Relaxed structures from a DFT study of Si on an inner site of N in free-standing monolayer MoSi2N4

They can include metastable forms and reference structures, such as a clean host or a free molecule. Learned potentials proposed many of the starting structures, and made any amorphous part.

A slab (Mo36N143Si73, net moment 1 μB), relaxed in r2SCAN+rVV10:
252
Lattice="17.3378 0 0 -8.6689 15.015 0 0 0 23" pbc="T T F"
N 1.452 0.832 7.884
N 4.348 0.828 7.887
N 7.227 0.833 7.907
N 10.11 0.833 7.907
N 12.99 0.828 7.887
N 15.885 0.832 7.885
N 0 3.346 7.886
N 2.892 3.338 7.904
N 5.78 3.337 7.911
N 8.669 3.337 7.91
N 11.557 3.337 7.911
N 14.446 3.338 7.905
N 4.335 5.84 7.912
N 7.224 5.84 7.911
N 10.113 5.84 7.911
N 13.003 5.84 7.911
N -1.446 5.852 7.889
N 1.445 5.852 7.89
N -2.891 8.346 7.909
N 0 8.348 7.907
N 2.891 8.345 7.909
N 5.78 8.343 7.912
N 8.669 8.343 7.912
N 11.557 8.343 7.912
N -4.334 10.844 7.91
N -1.445 10.845 7.908
N 1.444 10.845 7.908
N 4.333 10.844 7.911
N 7.224 10.846 7.915
N 10.113 10.846 7.915
N -5.77 13.342 7.895
N -2.885 13.344 7.908
N 0 13.345 7.907
N 2.885 13.344 7.909
N 5.77 13.343 7.896
N 8.668 13.346 7.905
Si 0 1.671 8.376
Si 2.9 1.663 8.379
Si 5.783 1.666 8.4
Si 8.669 1.668 8.404
Si 11.554 1.666 8.4
Si 14.437 1.663 8.38
Si -1.444 4.181 8.387
Si 1.443 4.181 8.388
Si 4.334 4.171 8.408
Si 7.224 4.171 8.406
Si 10.113 4.171 8.406
Si 13.003 4.171 8.408
Si -2.889 6.677 8.401
Si 0 6.678 8.397
Si 2.888 6.676 8.402
Si 5.779 6.674 8.407
Si 8.669 6.674 8.406
Si 11.558 6.674 8.406
Si -4.335 9.177 8.406
Si -1.445 9.178 8.404
Si 1.445 9.178 8.404
Si 4.334 9.177 8.406
Si 7.224 9.177 8.408
Si 10.113 9.177 8.407
Si -5.777 11.679 8.404
Si -2.888 11.678 8.404
Si 0 11.678 8.404
Si 2.888 11.678 8.405
Si 5.777 11.679 8.405
Si 8.669 11.681 8.411
Si -7.216 14.18 8.384
Si -4.329 14.179 8.399
Si -1.443 14.18 8.403
Si 1.442 14.18 8.403
Si 4.329 14.179 8.4
Si 7.216 14.18 8.385
N 2.949 1.633 10.109
N 14.388 1.631 10.11
N 0 1.667 10.096
N 5.789 1.665 10.137
N 8.669 1.668 10.139
N 11.548 1.666 10.137
N -1.442 4.223 10.116
N 1.442 4.221 10.116
N 4.337 4.172 10.143
N 7.225 4.173 10.14
N 10.112 4.173 10.14
N 13 4.172 10.143
N -2.892 6.68 10.138
N 0 6.68 10.136
N 2.891 6.679 10.138
N 5.78 6.674 10.141
N 8.668 6.675 10.141
N 11.557 6.675 10.141
N -4.335 9.177 10.14
N -1.445 9.178 10.139
N 1.445 9.178 10.139
N 4.335 9.177 10.14
N 7.225 9.178 10.142
N 10.112 9.178 10.142
N -5.776 11.678 10.141
N -2.888 11.677 10.14
N 0 11.678 10.139
N 2.888 11.677 10.14
N 5.776 11.678 10.141
N 8.668 11.681 10.148
N -7.197 14.16 10.117
N -4.328 14.178 10.138
N -1.442 14.179 10.138
N 1.441 14.179 10.138
N 4.328 14.178 10.139
N 7.198 14.162 10.118
Mo 1.518 2.524 11.301
Mo 15.818 2.528 11.301
Mo 8.671 14.954 11.312
Mo 2.902 0.006 11.386
Mo 14.435 0.006 11.387
Mo 4.351 2.496 11.386
Mo 7.228 2.503 11.383
Mo 10.109 2.503 11.383
Mo 12.986 2.496 11.386
Mo -2.891 5.017 11.387
Mo -0.001 5.014 11.382
Mo 2.89 5.016 11.387
Mo 5.78 5.006 11.385
Mo 8.668 5.007 11.385
Mo 11.557 5.006 11.385
Mo -4.336 7.51 11.383
Mo -1.446 7.512 11.383
Mo 1.445 7.512 11.383
Mo 4.335 7.51 11.384
Mo 7.224 7.509 11.386
Mo 10.113 7.509 11.385
Mo -5.778 10.01 11.384
Mo -2.889 10.01 11.384
Mo 0 10.011 11.384
Mo 2.889 10.01 11.384
Mo 5.778 10.01 11.385
Mo 8.669 10.012 11.387
Mo -7.217 12.513 11.392
Mo -4.331 12.51 11.384
Mo -1.443 12.512 11.384
Mo 1.443 12.512 11.384
Mo 4.33 12.51 11.384
Mo 7.216 12.513 11.393
Mo -2.882 15.013 11.383
Mo 0 15.013 11.384
Mo 2.882 15.013 11.383
N 5.79 1.665 12.629
N 8.668 1.668 12.628
N 11.547 1.665 12.629
N -1.441 4.17 12.645
N 1.44 4.167 12.645
N 4.335 4.171 12.628
N 7.225 4.172 12.629
N 10.112 4.172 12.629
N 13.002 4.172 12.628
N -2.892 6.681 12.628
N 0 6.677 12.627
N 2.891 6.68 12.629
N 5.779 6.674 12.629
N 8.669 6.675 12.63
N 11.558 6.674 12.629
N -4.335 9.177 12.628
N -1.445 9.178 12.629
N 1.444 9.177 12.629
N 4.334 9.177 12.629
N 7.224 9.177 12.63
N 10.113 9.177 12.63
N -5.773 11.675 12.629
N -2.888 11.677 12.629
N 0 11.678 12.629
N 2.887 11.677 12.629
N 5.773 11.675 12.629
N 8.669 11.683 12.632
N -7.229 14.205 12.649
N -4.329 14.18 12.627
N -1.442 14.179 12.629
N 1.441 14.179 12.63
N 4.328 14.18 12.628
N 7.23 14.206 12.649
N 2.898 1.657 12.651
N 14.439 1.658 12.651
Si -0.004 1.762 12.83
Si 2.894 1.66 14.402
Si 5.786 1.666 14.362
Si 8.669 1.668 14.363
Si 11.551 1.666 14.362
Si 14.442 1.66 14.402
Si -1.446 4.177 14.394
Si 1.445 4.177 14.394
Si 4.335 4.17 14.361
Si 7.224 4.171 14.363
Si 10.113 4.171 14.363
Si 13.002 4.17 14.361
Si -2.892 6.679 14.361
Si 0 6.679 14.361
Si 2.892 6.679 14.361
Si 5.779 6.673 14.363
Si 8.669 6.673 14.364
Si 11.558 6.673 14.363
Si -4.335 9.175 14.363
Si -1.445 9.177 14.363
Si 1.445 9.177 14.363
Si 4.334 9.175 14.363
Si 7.224 9.175 14.364
Si 10.113 9.176 14.364
Si -5.775 11.673 14.362
Si -2.888 11.676 14.363
Si 0 11.677 14.364
Si 2.887 11.676 14.363
Si 5.775 11.673 14.362
Si 8.669 11.679 14.365
Si -7.216 14.182 14.402
Si -4.327 14.177 14.363
Si -1.442 14.179 14.364
Si 1.442 14.179 14.364
Si 4.326 14.177 14.363
Si 7.215 14.181 14.403
N 4.351 0.828 14.863
N 7.228 0.832 14.861
N 10.109 0.832 14.861
N 12.986 0.828 14.863
Si -0.001 1.651 14.943
N 2.89 3.335 14.876
N 5.78 3.335 14.858
N 8.669 3.336 14.859
N 11.558 3.335 14.858
N 14.447 3.335 14.876
N 4.334 5.839 14.858
N 7.224 5.839 14.86
N 10.113 5.839 14.86
N 13.004 5.839 14.858
N -1.449 5.852 14.86
N 1.448 5.852 14.859
N -2.891 8.345 14.86
N 0 8.346 14.859
N 2.89 8.345 14.86
N 5.779 8.341 14.859
N 8.669 8.342 14.86
N 11.558 8.341 14.859
N -4.332 10.842 14.86
N -1.444 10.844 14.86
N 1.444 10.844 14.86
N 4.332 10.841 14.86
N 7.223 10.845 14.859
N 10.114 10.845 14.859
N -5.768 13.336 14.858
N -2.885 13.343 14.859
N 0 13.344 14.861
N 2.884 13.343 14.86
N 5.767 13.336 14.858
N 8.669 13.347 14.877
N 1.522 0.787 15.114
N 15.814 0.786 15.116
N 0 3.415 15.09

A slab (Mo36N143Si73, charge +1, net moment 2 μB), relaxed in r2SCAN+rVV10:
252
Lattice="17.3378 0 0 -8.6689 15.015 0 0 0 23" pbc="T T F"
N 1.452 0.831 7.895
N 4.347 0.827 7.897
N 7.227 0.832 7.916
N 10.109 0.832 7.916
N 12.989 0.827 7.897
N 15.885 0.831 7.895
N -0.001 3.346 7.898
N 2.891 3.338 7.917
N 5.779 3.336 7.921
N 8.668 3.337 7.919
N 11.557 3.336 7.921
N 14.446 3.338 7.917
N 4.334 5.84 7.922
N 7.224 5.84 7.92
N 10.113 5.84 7.92
N 13.002 5.84 7.921
N -1.446 5.851 7.904
N 1.445 5.85 7.904
N -2.891 8.345 7.92
N -0.001 8.346 7.92
N 2.89 8.344 7.92
N 5.779 8.342 7.921
N 8.668 8.343 7.921
N 11.557 8.342 7.921
N -4.334 10.843 7.92
N -1.445 10.844 7.919
N 1.444 10.844 7.919
N 4.333 10.843 7.92
N 7.224 10.846 7.924
N 10.113 10.846 7.924
N -5.771 13.342 7.905
N -2.886 13.343 7.918
N -0.001 13.344 7.917
N 2.884 13.343 7.918
N 5.77 13.342 7.905
N 8.668 13.345 7.914
Si -0.001 1.67 8.379
Si 2.9 1.662 8.381
Si 5.782 1.666 8.402
Si 8.668 1.668 8.406
Si 11.554 1.666 8.402
Si 14.436 1.662 8.382
Si -1.444 4.18 8.392
Si 1.443 4.18 8.393
Si 4.335 4.171 8.411
Si 7.224 4.171 8.408
Si 10.113 4.171 8.408
Si 13.002 4.171 8.411
Si -2.89 6.676 8.405
Si -0.001 6.678 8.402
Si 2.889 6.676 8.405
Si 5.779 6.674 8.409
Si 8.668 6.674 8.408
Si 11.557 6.674 8.409
Si -4.336 9.176 8.408
Si -1.446 9.177 8.407
Si 1.445 9.177 8.407
Si 4.334 9.176 8.408
Si 7.224 9.177 8.41
Si 10.112 9.177 8.41
Si -5.778 11.678 8.407
Si -2.889 11.677 8.407
Si -0.001 11.677 8.406
Si 2.888 11.677 8.407
Si 5.776 11.678 8.407
Si 8.668 11.68 8.413
Si -7.217 14.179 8.385
Si -4.33 14.178 8.401
Si -1.443 14.179 8.405
Si 1.442 14.179 8.405
Si 4.328 14.178 8.402
Si 7.216 14.179 8.386
N 2.949 1.632 10.116
N 14.387 1.632 10.116
N -0.001 1.668 10.104
N 5.789 1.665 10.143
N 8.668 1.668 10.145
N 11.547 1.665 10.143
N -1.442 4.22 10.127
N 1.44 4.22 10.127
N 4.336 4.172 10.15
N 7.225 4.172 10.146
N 10.112 4.172 10.146
N 13 4.172 10.15
N -2.893 6.679 10.145
N -0.001 6.68 10.146
N 2.891 6.679 10.146
N 5.78 6.674 10.147
N 8.668 6.675 10.147
N 11.556 6.674 10.147
N -4.336 9.177 10.147
N -1.446 9.178 10.146
N 1.444 9.178 10.146
N 4.335 9.177 10.147
N 7.225 9.177 10.148
N 10.111 9.177 10.148
N -5.777 11.677 10.147
N -2.889 11.677 10.146
N -0.001 11.678 10.145
N 2.887 11.677 10.146
N 5.776 11.677 10.147
N -7.198 14.159 10.122
N -4.329 14.177 10.145
N -1.442 14.178 10.144
N 1.441 14.178 10.144
N 4.327 14.177 10.145
N 7.197 14.16 10.123
N 8.668 11.681 10.153
Mo 1.522 2.521 11.306
Mo 15.814 2.522 11.306
Mo 8.669 14.958 11.314
Mo 2.9 0.002 11.389
Mo 14.436 0.002 11.389
Mo 4.351 2.496 11.39
Mo 7.227 2.502 11.386
Mo 10.109 2.502 11.386
Mo 12.985 2.497 11.389
Mo -2.891 5.016 11.392
Mo -0.001 5.017 11.389
Mo 2.889 5.016 11.392
Mo 5.781 5.005 11.389
Mo 8.668 5.007 11.388
Mo 11.555 5.005 11.389
Mo -4.337 7.511 11.388
Mo -1.448 7.512 11.388
Mo 1.446 7.512 11.388
Mo 4.336 7.511 11.388
Mo 7.224 7.508 11.389
Mo 10.113 7.508 11.389
Mo -5.78 10.009 11.388
Mo -2.889 10.01 11.388
Mo -0.001 10.012 11.388
Mo 2.888 10.01 11.388
Mo 5.778 10.009 11.388
Mo 8.668 10.012 11.391
Mo -7.216 12.512 11.396
Mo -4.332 12.51 11.387
Mo -1.444 12.511 11.388
Mo 1.443 12.511 11.388
Mo 4.33 12.51 11.388
Mo 7.215 12.512 11.396
Mo -2.882 15.012 11.386
Mo -0.001 15.013 11.387
Mo 2.881 15.012 11.386
N 2.898 1.657 12.65
N 5.79 1.664 12.629
N 8.668 1.668 12.629
N 11.546 1.664 12.629
N 14.438 1.657 12.65
N -1.441 4.167 12.646
N 1.439 4.167 12.646
N 4.335 4.171 12.629
N 7.225 4.171 12.63
N 10.112 4.171 12.63
N 13.001 4.171 12.629
N -2.893 6.681 12.63
N -0.001 6.678 12.629
N 2.891 6.68 12.63
N 5.779 6.674 12.63
N 8.668 6.674 12.631
N 11.557 6.674 12.63
N -4.336 9.176 12.63
N -1.446 9.178 12.63
N 1.444 9.178 12.63
N 4.334 9.176 12.63
N 7.224 9.177 12.631
N 10.113 9.177 12.631
N -5.774 11.675 12.63
N -2.889 11.677 12.63
N -0.001 11.678 12.631
N 2.887 11.677 12.63
N 5.773 11.675 12.63
N 8.668 11.683 12.633
N -4.33 14.179 12.628
N -1.443 14.178 12.63
N 1.441 14.178 12.63
N 4.328 14.179 12.628
N 7.228 14.205 12.65
N -7.229 14.205 12.65
Si -0.002 1.757 12.835
Si 2.896 1.66 14.405
Si 5.786 1.666 14.366
Si 8.668 1.668 14.368
Si 11.55 1.666 14.366
Si 14.441 1.66 14.405
Si -1.447 4.178 14.4
Si 1.446 4.178 14.4
Si 4.335 4.17 14.366
Si 7.224 4.171 14.368
Si 10.112 4.171 14.368
Si 13.001 4.17 14.366
Si -2.894 6.679 14.367
Si -0.001 6.68 14.368
Si 2.892 6.679 14.367
Si 5.779 6.673 14.368
Si 8.668 6.673 14.369
Si 11.557 6.673 14.368
Si -4.336 9.175 14.368
Si -1.446 9.177 14.369
Si 1.445 9.177 14.369
Si 4.334 9.175 14.368
Si 7.224 9.175 14.369
Si 10.113 9.175 14.369
Si -5.776 11.673 14.367
Si -2.888 11.676 14.369
Si -0.001 11.677 14.369
Si 2.887 11.676 14.369
Si 5.775 11.673 14.367
Si 8.668 11.678 14.37
Si -7.217 14.18 14.406
Si -4.327 14.176 14.368
Si -1.443 14.179 14.369
Si 1.441 14.179 14.369
Si 4.326 14.176 14.368
Si 7.216 14.18 14.406
N 4.35 0.828 14.86
N 7.227 0.832 14.858
N 10.109 0.832 14.858
N 12.987 0.828 14.86
N 2.89 3.335 14.872
N 5.779 3.335 14.855
N 8.668 3.336 14.857
N 11.557 3.335 14.855
N 14.447 3.335 14.872
N 4.333 5.838 14.856
N 7.223 5.838 14.858
N 10.113 5.839 14.858
N 13.003 5.838 14.856
N -1.449 5.853 14.857
N 1.448 5.852 14.857
N -2.891 8.345 14.858
N -0.001 8.346 14.857
N 2.89 8.345 14.858
N 5.779 8.341 14.857
N 8.668 8.341 14.859
N 11.558 8.341 14.857
N -4.333 10.842 14.858
N -1.445 10.844 14.858
N 1.443 10.844 14.858
N 4.331 10.842 14.858
N 7.223 10.845 14.857
N 10.114 10.845 14.857
N -5.769 13.337 14.856
N -2.885 13.343 14.857
N -0.001 13.344 14.859
N 2.884 13.343 14.857
N 5.768 13.337 14.856
N 8.668 13.347 14.875
Si -0.001 1.657 14.956
N 1.519 0.789 15.105
N 15.818 0.789 15.105
N -0.001 3.418 15.091

A slab (Mo36N143Si73, charge +1), relaxed in r2SCAN+rVV10:
252
Lattice="17.3378 0 0 -8.6689 15.015 0 0 0 23" pbc="T T F"
N 1.45 0.83 7.913
N 4.344 0.828 7.909
N 7.226 0.833 7.923
N 10.11 0.833 7.923
N 12.992 0.828 7.909
N 15.886 0.83 7.913
N -0.001 3.344 7.912
N 2.889 3.337 7.927
N 5.778 3.336 7.927
N 8.668 3.337 7.925
N 11.558 3.336 7.927
N 14.447 3.337 7.928
N 4.333 5.839 7.927
N 7.223 5.839 7.925
N 10.113 5.839 7.925
N 13.003 5.839 7.927
N -1.446 5.851 7.908
N 1.444 5.851 7.909
N -2.891 8.345 7.923
N -0.001 8.348 7.922
N 2.889 8.345 7.923
N 5.779 8.342 7.925
N 8.668 8.342 7.925
N 11.558 8.342 7.925
N -4.333 10.842 7.923
N -1.444 10.845 7.921
N 1.443 10.845 7.921
N 4.331 10.843 7.923
N 7.223 10.845 7.927
N 10.113 10.845 7.927
N -5.77 13.341 7.909
N -2.885 13.344 7.922
N -0.001 13.345 7.921
N 2.884 13.344 7.922
N 5.768 13.341 7.909
N 8.668 13.347 7.928
Si -0.001 1.668 8.401
Si 2.896 1.662 8.402
Si 5.781 1.666 8.409
Si 8.668 1.668 8.411
Si 11.556 1.666 8.409
Si 14.44 1.662 8.403
Si -1.444 4.181 8.402
Si 1.442 4.18 8.402
Si 4.333 4.17 8.417
Si 7.223 4.171 8.413
Si 10.113 4.171 8.413
Si 13.004 4.17 8.417
Si -2.889 6.676 8.409
Si -0.001 6.679 8.406
Si 2.888 6.676 8.409
Si 5.778 6.673 8.413
Si 8.668 6.673 8.412
Si 11.558 6.673 8.412
Si -4.335 9.176 8.411
Si -1.446 9.178 8.409
Si 1.444 9.178 8.409
Si 4.334 9.176 8.411
Si 7.223 9.176 8.413
Si 10.113 9.176 8.412
Si -5.777 11.678 8.409
Si -2.888 11.677 8.409
Si -0.001 11.678 8.409
Si 2.887 11.677 8.409
Si 5.775 11.678 8.409
Si 8.668 11.68 8.417
Si -7.215 14.178 8.402
Si -4.33 14.178 8.406
Si -1.443 14.18 8.409
Si 1.442 14.18 8.409
Si 4.329 14.178 8.407
Si 7.214 14.178 8.403
N 2.94 1.634 10.136
N 14.396 1.634 10.136
N -0.001 1.668 10.126
N 5.789 1.665 10.15
N 8.668 1.667 10.15
N 11.548 1.665 10.15
N -1.441 4.232 10.136
N 1.44 4.232 10.136
N -2.892 6.684 10.15
N -0.001 6.689 10.15
N 2.891 6.684 10.15
N -4.334 9.176 10.15
N -1.445 9.181 10.149
N 1.444 9.181 10.149
N 4.333 9.176 10.15
N -5.772 11.671 10.15
N -2.886 11.676 10.149
N 0 11.678 10.149
N 2.884 11.676 10.149
N 5.771 11.672 10.15
N -7.169 14.153 10.136
N -4.322 14.173 10.15
N -1.441 14.178 10.149
N 1.44 14.178 10.149
N 7.168 14.154 10.136
N 4.335 4.172 10.156
N 7.224 4.172 10.151
N 10.112 4.172 10.151
N 13.001 4.172 10.156
N 5.78 6.674 10.151
N 8.668 6.673 10.151
N 11.557 6.673 10.151
N 7.224 9.175 10.151
N 10.112 9.175 10.151
N 8.668 11.677 10.156
N 4.32 14.173 10.15
Mo 1.511 2.541 11.322
Mo 15.825 2.542 11.323
Mo 8.669 14.937 11.323
Mo 4.35 2.494 11.395
Mo 7.228 2.502 11.39
Mo 10.109 2.502 11.39
Mo 12.987 2.494 11.394
Mo -2.891 5.023 11.394
Mo 0 5.027 11.393
Mo 2.889 5.023 11.395
Mo 5.779 5.005 11.392
Mo 8.668 5.006 11.392
Mo 11.558 5.005 11.392
Mo -4.337 7.512 11.39
Mo -1.447 7.518 11.39
Mo 1.446 7.518 11.39
Mo 4.336 7.512 11.39
Mo 7.224 7.507 11.392
Mo 10.113 7.507 11.392
Mo -5.777 10.006 11.39
Mo -2.888 10.011 11.391
Mo -0.001 10.014 11.391
Mo 2.887 10.011 11.391
Mo 5.776 10.006 11.39
Mo 8.668 10.01 11.392
Mo -7.209 12.503 11.394
Mo -4.327 12.506 11.39
Mo -1.442 12.511 11.391
Mo 1.441 12.511 11.391
Mo 4.325 12.506 11.391
Mo 7.208 12.503 11.394
Mo -5.761 15.004 11.393
Mo -2.88 15.011 11.391
Mo -0.001 15.013 11.391
Mo 2.879 15.011 11.391
Mo 5.759 15.004 11.393
N 2.896 1.657 12.646
N 5.791 1.664 12.632
N 8.668 1.668 12.632
N 11.546 1.664 12.632
N 14.441 1.657 12.646
N -1.439 4.183 12.645
N 1.438 4.183 12.646
N 4.334 4.171 12.631
N 7.224 4.171 12.632
N 10.112 4.171 12.632
N 13.002 4.171 12.63
N -2.893 6.686 12.631
N -0.001 6.688 12.631
N 2.892 6.686 12.632
N 5.779 6.674 12.632
N 8.668 6.673 12.633
N 11.557 6.674 12.632
N -4.335 9.176 12.632
N -1.445 9.181 12.633
N 1.444 9.181 12.633
N 4.333 9.176 12.632
N 7.223 9.175 12.632
N 10.113 9.175 12.632
N -5.77 11.67 12.631
N -2.886 11.676 12.633
N -0.001 11.678 12.633
N 2.884 11.676 12.633
N 5.769 11.67 12.631
N 8.668 11.678 12.63
N -7.211 14.18 12.645
N -4.322 14.174 12.631
N -1.441 14.178 12.633
N 1.44 14.178 12.633
N 4.321 14.174 12.631
N 7.21 14.181 12.645
Si 0 1.669 12.809
Si 2.894 1.663 14.398
Si 5.785 1.667 14.369
Si 8.668 1.668 14.371
Si 11.552 1.667 14.369
Si 14.443 1.663 14.397
Si -1.444 4.178 14.397
Si 1.442 4.178 14.397
Si 4.333 4.17 14.367
Si 7.223 4.171 14.37
Si 10.113 4.171 14.37
Si 13.003 4.17 14.367
Si -2.892 6.68 14.369
Si -0.001 6.682 14.371
Si 2.89 6.68 14.369
Si 5.779 6.673 14.37
Si 8.668 6.673 14.371
Si 11.558 6.673 14.37
Si -4.335 9.176 14.37
Si -1.446 9.179 14.372
Si 1.444 9.179 14.372
Si 4.334 9.176 14.371
Si 7.224 9.176 14.37
Si 10.113 9.176 14.37
Si -5.775 11.674 14.368
Si -2.888 11.677 14.372
Si -0.001 11.678 14.373
Si 2.887 11.677 14.372
Si 5.774 11.674 14.369
Si 8.668 11.679 14.367
Si -7.218 14.179 14.397
Si -4.328 14.176 14.371
Si -1.443 14.18 14.372
Si 1.442 14.18 14.372
Si 4.326 14.177 14.371
Si 7.216 14.18 14.397
N 4.348 0.829 14.859
N 7.227 0.833 14.86
N 10.109 0.833 14.86
N 12.988 0.829 14.859
Si 0 1.669 14.939
N 2.888 3.336 14.871
N 5.778 3.336 14.857
N 8.668 3.337 14.858
N 11.558 3.336 14.857
N 14.448 3.336 14.87
N 4.333 5.839 14.857
N 7.223 5.839 14.859
N 10.113 5.839 14.859
N 13.004 5.839 14.856
N -1.448 5.854 14.859
N 1.447 5.854 14.859
N -2.891 8.346 14.86
N -0.001 8.348 14.861
N 2.889 8.346 14.86
N 5.779 8.342 14.858
N 8.668 8.342 14.859
N 11.558 8.342 14.858
N -4.332 10.842 14.86
N -1.444 10.845 14.862
N 1.443 10.845 14.862
N 4.331 10.842 14.86
N 7.223 10.845 14.857
N 10.114 10.845 14.856
N -5.768 13.337 14.859
N -2.885 13.343 14.861
N -0.001 13.345 14.862
N 2.883 13.344 14.861
N 5.767 13.337 14.859
N 8.668 13.348 14.87
N 1.516 0.792 15.091
N 15.82 0.793 15.092
N -0.001 3.42 15.091
